Relaxed crystal structures

Bi2TeSe2 (R-3m), relaxed in r2SCAN+D3:
{"group": "R-3m", "cell": {"a": 4.234, "c": 29.887}, "sites": [["Bi", "6c", 0, 0, 0.4042], ["Te", "3a", 0, 0, 0], ["Se", "6c", 0, 0, 0.2124]]}

Bi2Te3 (R-3m), relaxed in r2SCAN+D3:
{"group": "R-3m", "cell": {"a": 4.392, "c": 31.475}, "sites": [["Bi", "6c", 0, 0, 0.3982], ["Te", "3a", 0, 0, 0], ["Te", "6c", 0, 0, 0.2142]]}

Bi2Te2Se (R-3m), relaxed in r2SCAN+D3:
{"group": "R-3m", "cell": {"a": 4.301, "c": 30.941}, "sites": [["Bi", "6c", 0, 0, 0.3931], ["Se", "3a", 0, 0, 0], ["Te", "6c", 0, 0, 0.217]]}

Bi2Se3 (R-3m), relaxed in r2SCAN+D3:
{"group": "R-3m", "cell": {"a": 4.142, "c": 29.353}, "sites": [["Bi", "6c", 0, 0, 0.3992], ["Se", "3a", 0, 0, 0], ["Se", "6c", 0, 0, 0.2147]]}

Bi2Te2S (R-3m), relaxed in r2SCAN+D3:
{"group": "R-3m", "cell": {"a": 4.254, "c": 30.547}, "sites": [["Bi", "6c", 0, 0, 0.3901], ["S", "3a", 0, 0, 0], ["Te", "6c", 0, 0, 0.2186]]}

Bi2Te3 (R-3m), relaxed in PBE+D3:
{"group": "R-3m", "cell": {"a": 4.383, "c": 30.388}, "sites": [["Bi", "6c", 0, 0, 0.4], ["Te", "3a", 0, 0, 0], ["Te", "6c", 0, 0, 0.2097]]}

Bi2Te3 (R-3m), relaxed in PBE:
{"group": "R-3m", "cell": {"a": 4.444, "c": 32.367}, "sites": [["Bi", "6c", 0, 0, 0.3969], ["Te", "3a", 0, 0, 0], ["Te", "6c", 0, 0, 0.2167]]}

Bi2TeSe2 (R-3m), relaxed in PBE:
{"group": "R-3m", "cell": {"a": 4.279, "c": 32.042}, "sites": [["Bi", "6c", 0, 0, 0.4001], ["Te", "3a", 0, 0, 0], ["Se", "6c", 0, 0, 0.2195]]}

Bi2TeS2 (R-3m), relaxed in r2SCAN+D3:
{"group": "R-3m", "cell": {"a": 4.154, "c": 29.007}, "sites": [["Bi", "6c", 0, 0, 0.4077], ["Te", "3a", 0, 0, 0], ["S", "6c", 0, 0, 0.2128]]}

Bi2PtSe2 (R-3m), relaxed in r2SCAN+D3:
{"group": "R-3m", "cell": {"a": 4.039, "c": 26.637}, "sites": [["Bi", "6c", 0, 0, 0.3953], ["Pt", "3a", 0, 0, 0], ["Se", "6c", 0, 0, 0.2067]]}
